Relaxed crystal structures

AlTe (P63/mmc), relaxed in vdW-DF3-opt2:
{"group": "P6_3/mmc", "cell": {"a": 4.084, "c": 17.225}, "sites": [["Al", "4f", "1/3", "2/3", 0.1756], ["Te", "4f", "1/3", "2/3", 0.6004]]}

GaSe (P63/mmc), relaxed in vdW-DF3-opt2:
{"group": "P6_3/mmc", "cell": {"a": 3.787, "c": 16.018}, "sites": [["Ga", "4f", "1/3", "2/3", 0.1734], ["Se", "4f", "1/3", "2/3", 0.5996]]}

InSe (P63/mmc), relaxed in vdW-DF3-opt2:
{"group": "P6_3/mmc", "cell": {"a": 4.041, "c": 16.819}, "sites": [["In", "4f", "1/3", "2/3", 0.1668], ["Se", "4f", "1/3", "2/3", 0.59]]}

GeH (P63/mmc), relaxed in vdW-DF3-opt2:
{"group": "P6_3/mmc", "cell": {"a": 4.033, "c": 12.05}, "sites": [["Ge", "4f", "1/3", "2/3", 0.0306], ["H", "4f", "1/3", "2/3", 0.1595]]}

GeH (P63/mmc), relaxed in HSE06+D3:
{"group": "P6_3/mmc", "cell": {"a": 3.997, "c": 11.727}, "sites": [["Ge", "4f", "1/3", "2/3", 0.0315], ["H", "4f", "1/3", "2/3", 0.1625]]}

InTe (P63/mmc), relaxed in vdW-DF3-opt2:
{"group": "P6_3/mmc", "cell": {"a": 4.33, "c": 17.717}, "sites": [["In", "4f", "1/3", "2/3", 0.1711], ["Te", "4f", "1/3", "2/3", 0.5918]]}

CuI (P63/mmc), relaxed in vdW-DF3-opt2:
{"group": "P6_3/mmc", "cell": {"a": 4.105, "c": 15.564}, "sites": [["Cu", "4f", "1/3", "2/3", 0.9568], ["I", "4f", "1/3", "2/3", 0.1238]]}

GeCl (P63/mmc), relaxed in vdW-DF3-opt2:
{"group": "P6_3/mmc", "cell": {"a": 4.133, "c": 16.807}, "sites": [["Ge", "4f", "1/3", "2/3", 0.0205], ["Cl", "4f", "1/3", "2/3", 0.1502]]}

SiI (P63/mmc), relaxed in vdW-DF3-opt2:
{"group": "P6_3/mmc", "cell": {"a": 4.007, "c": 18.632}, "sites": [["Si", "4f", "1/3", "2/3", 0.0184], ["I", "4f", "1/3", "2/3", 0.1515]]}
